Relaxed structures from a DFT study of CH3O adsorbed on Ru(0001)

They can include metastable forms and reference structures, such as a clean host or a free molecule. Learned potentials proposed many of the starting structures, and made any amorphous part.

A slab (CH3ORu64), relaxed in rev-vdW-DF2 with the first 32 atoms held:
69
Lattice="10.8425 0 0 -5.4212 9.3898 0 0 0 22.5" pbc="T T F"
Ru 0 1.565 6
Ru 2.711 1.565 6
Ru 5.421 1.565 6
Ru 8.132 1.565 6
Ru -1.355 3.912 6
Ru 1.355 3.912 6
Ru 4.066 3.912 6
Ru 6.777 3.912 6
Ru -2.711 6.26 6
Ru 0 6.26 6
Ru 2.711 6.26 6
Ru 5.421 6.26 6
Ru -4.066 8.607 6
Ru -1.355 8.607 6
Ru 1.355 8.607 6
Ru 4.066 8.607 6
Ru 1.355 0.783 8.138
Ru 4.066 0.783 8.138
Ru 6.777 0.783 8.138
Ru 9.487 0.783 8.138
Ru 0 3.13 8.138
Ru 2.711 3.13 8.138
Ru 5.421 3.13 8.138
Ru 8.132 3.13 8.138
Ru -1.355 5.477 8.138
Ru 1.355 5.477 8.138
Ru 4.066 5.477 8.138
Ru 6.777 5.477 8.138
Ru -2.711 7.825 8.138
Ru 0 7.825 8.138
Ru 2.711 7.825 8.138
Ru 5.421 7.825 8.138
Ru -4.06 8.604 10.234
Ru 0.015 1.566 10.276
Ru 2.71 1.567 10.276
Ru 5.431 1.562 10.266
Ru 8.134 1.564 10.266
Ru -1.349 3.907 10.272
Ru 1.362 3.912 10.268
Ru 4.073 3.909 10.273
Ru 6.785 3.906 10.266
Ru -2.698 6.26 10.277
Ru 0.009 6.255 10.269
Ru 2.715 6.254 10.268
Ru 5.419 6.26 10.276
Ru -1.349 8.597 10.277
Ru 1.363 8.604 10.272
Ru 4.072 8.594 10.276
Ru 4.107 0.804 12.322
Ru 6.779 0.775 12.333
Ru 9.456 0.8 12.321
Ru 0.005 3.13 12.332
Ru 2.712 3.131 12.333
Ru 5.423 3.129 12.33
Ru 8.14 3.131 12.333
Ru 6.779 5.431 12.322
Ru -1.349 5.476 12.331
Ru 1.356 5.477 12.337
Ru 4.066 5.476 12.333
Ru 0.004 7.821 12.331
Ru 2.713 7.821 12.332
Ru 1.358 0.789 12.36
Ru -2.699 7.818 12.361
Ru 5.417 7.82 12.36
O -4.058 8.603 13.83
C -4.05 8.601 15.268
H -4.062 7.56 15.62
H -4.943 9.134 15.625
H -3.139 9.11 15.617

A slab (CH3ORu64), relaxed in rev-vdW-DF2 with the first 32 atoms held:
69
Lattice="10.8425 0 0 -5.4212 9.3898 0 0 0 22.5" pbc="T T F"
Ru 0 1.565 6
Ru 2.711 1.565 6
Ru 5.421 1.565 6
Ru 8.132 1.565 6
Ru -1.355 3.912 6
Ru 1.355 3.912 6
Ru 4.066 3.912 6
Ru 6.777 3.912 6
Ru -2.711 6.26 6
Ru 0 6.26 6
Ru 2.711 6.26 6
Ru 5.421 6.26 6
Ru -4.066 8.607 6
Ru -1.355 8.607 6
Ru 1.355 8.607 6
Ru 4.066 8.607 6
Ru 1.355 0.783 8.138
Ru 4.066 0.783 8.138
Ru 6.777 0.783 8.138
Ru 9.487 0.783 8.138
Ru 0 3.13 8.138
Ru 2.711 3.13 8.138
Ru 5.421 3.13 8.138
Ru 8.132 3.13 8.138
Ru -1.355 5.477 8.138
Ru 1.355 5.477 8.138
Ru 4.066 5.477 8.138
Ru 6.777 5.477 8.138
Ru -2.711 7.825 8.138
Ru 0 7.825 8.138
Ru 2.711 7.825 8.138
Ru 5.421 7.825 8.138
Ru 0.006 1.568 10.258
Ru 2.722 1.565 10.279
Ru 5.428 1.557 10.272
Ru 8.133 1.565 10.276
Ru -1.348 3.905 10.27
Ru 1.363 3.905 10.269
Ru 4.07 3.91 10.271
Ru 6.787 3.91 10.272
Ru 5.427 6.25 10.28
Ru -2.707 6.258 10.269
Ru 0.007 6.256 10.267
Ru 2.721 6.257 10.269
Ru -4.054 8.6 10.256
Ru -1.351 8.605 10.269
Ru 1.365 8.604 10.27
Ru 4.066 8.601 10.258
Ru 1.342 0.769 12.346
Ru 4.078 0.781 12.331
Ru 6.772 0.78 12.332
Ru 9.506 0.772 12.349
Ru 2.718 3.135 12.333
Ru 5.425 3.128 12.334
Ru 8.131 3.135 12.332
Ru 0.005 3.171 12.332
Ru -1.352 5.477 12.333
Ru 1.354 5.478 12.332
Ru 4.066 5.468 12.333
Ru 6.784 5.468 12.332
Ru -2.674 7.804 12.329
Ru 0.002 7.822 12.333
Ru 2.678 7.8 12.332
Ru 5.426 7.843 12.346
O -0.001 0.003 13.868
C -0.005 0.015 15.301
H -0.007 1.058 15.649
H -4.525 8.888 15.664
H 4.515 8.886 15.66

A slab (CH3ORu64), relaxed in rev-vdW-DF2 with the first 32 atoms held:
69
Lattice="10.8425 0 0 -5.4212 9.3898 0 0 0 22.5" pbc="T T F"
Ru 0 1.565 6
Ru 2.711 1.565 6
Ru 5.421 1.565 6
Ru 8.132 1.565 6
Ru -1.355 3.912 6
Ru 1.355 3.912 6
Ru 4.066 3.912 6
Ru 6.777 3.912 6
Ru -2.711 6.26 6
Ru 0 6.26 6
Ru 2.711 6.26 6
Ru 5.421 6.26 6
Ru -4.066 8.607 6
Ru -1.355 8.607 6
Ru 1.355 8.607 6
Ru 4.066 8.607 6
Ru 1.355 0.783 8.138
Ru 4.066 0.783 8.138
Ru 6.777 0.783 8.138
Ru 9.487 0.783 8.138
Ru 0 3.13 8.138
Ru 2.711 3.13 8.138
Ru 5.421 3.13 8.138
Ru 8.132 3.13 8.138
Ru -1.355 5.477 8.138
Ru 1.355 5.477 8.138
Ru 4.066 5.477 8.138
Ru 6.777 5.477 8.138
Ru -2.711 7.825 8.138
Ru 0 7.825 8.138
Ru 2.711 7.825 8.138
Ru 5.421 7.825 8.138
Ru 1.362 3.909 10.234
Ru -0.002 1.565 10.276
Ru 2.723 1.565 10.277
Ru 5.43 1.56 10.269
Ru 8.136 1.559 10.268
Ru -1.349 3.899 10.276
Ru 4.072 3.902 10.277
Ru 6.785 3.909 10.272
Ru -2.708 6.259 10.266
Ru 0.015 6.261 10.276
Ru 2.71 6.262 10.276
Ru 5.431 6.257 10.266
Ru -4.058 8.6 10.266
Ru -1.349 8.602 10.272
Ru 1.362 8.606 10.268
Ru 4.073 8.603 10.273
Ru 1.358 0.736 12.322
Ru 4.072 0.781 12.331
Ru 6.778 0.782 12.337
Ru 9.487 0.781 12.333
Ru 5.426 3.126 12.331
Ru 8.135 3.126 12.332
Ru -1.386 5.495 12.321
Ru 4.107 5.499 12.322
Ru 6.779 5.47 12.333
Ru -2.703 7.826 12.333
Ru 0.005 7.825 12.332
Ru 2.712 7.826 12.333
Ru 5.423 7.824 12.33
Ru -0.004 3.125 12.36
Ru 2.723 3.123 12.361
Ru 1.358 5.484 12.36
O 1.363 3.908 13.83
C 1.369 3.902 15.268
H 1.344 2.86 15.617
H 0.481 4.444 15.625
H 2.285 4.399 15.619

A slab (CH3ORu64), relaxed in rev-vdW-DF2 with the first 32 atoms held:
69
Lattice="10.8425 0 0 -5.4212 9.3898 0 0 0 22.5" pbc="T T F"
Ru 0 1.565 6
Ru 2.711 1.565 6
Ru 5.421 1.565 6
Ru 8.132 1.565 6
Ru -1.355 3.912 6
Ru 1.355 3.912 6
Ru 4.066 3.912 6
Ru 6.777 3.912 6
Ru -2.711 6.26 6
Ru 0 6.26 6
Ru 2.711 6.26 6
Ru 5.421 6.26 6
Ru -4.066 8.607 6
Ru -1.355 8.607 6
Ru 1.355 8.607 6
Ru 4.066 8.607 6
Ru 1.355 0.783 8.138
Ru 4.066 0.783 8.138
Ru 6.777 0.783 8.138
Ru 9.487 0.783 8.138
Ru 0 3.13 8.138
Ru 2.711 3.13 8.138
Ru 5.421 3.13 8.138
Ru 8.132 3.13 8.138
Ru -1.355 5.477 8.138
Ru 1.355 5.477 8.138
Ru 4.066 5.477 8.138
Ru 6.777 5.477 8.138
Ru -2.711 7.825 8.138
Ru 0 7.825 8.138
Ru 2.711 7.825 8.138
Ru 5.421 7.825 8.138
Ru 0.011 1.563 10.272
Ru 2.718 1.558 10.27
Ru 5.429 1.558 10.269
Ru 8.136 1.563 10.271
Ru -1.35 3.902 10.279
Ru 1.359 3.91 10.269
Ru 4.073 3.908 10.267
Ru 6.787 3.909 10.269
Ru -2.71 6.253 10.258
Ru 0.012 6.253 10.256
Ru 2.714 6.258 10.269
Ru 5.431 6.257 10.27
Ru -4.065 8.607 10.277
Ru -1.349 8.61 10.258
Ru 1.367 8.608 10.28
Ru 4.073 8.599 10.272
Ru 1.355 0.788 12.332
Ru 4.071 0.823 12.332
Ru 6.784 0.787 12.333
Ru 9.491 0.78 12.334
Ru 0.008 3.12 12.331
Ru 2.714 3.13 12.333
Ru 5.42 3.131 12.332
Ru 8.132 3.121 12.333
Ru -1.35 5.495 12.346
Ru 1.392 5.456 12.329
Ru 4.068 5.474 12.333
Ru 6.744 5.452 12.332
Ru -2.692 7.814 12.35
Ru -0.013 7.811 12.346
Ru 2.723 7.823 12.332
Ru 5.416 7.823 12.332
O -1.357 7.04 13.868
C -1.36 7.035 15.301
H -2.262 6.513 15.653
H -0.46 6.512 15.657
H -1.361 8.074 15.662
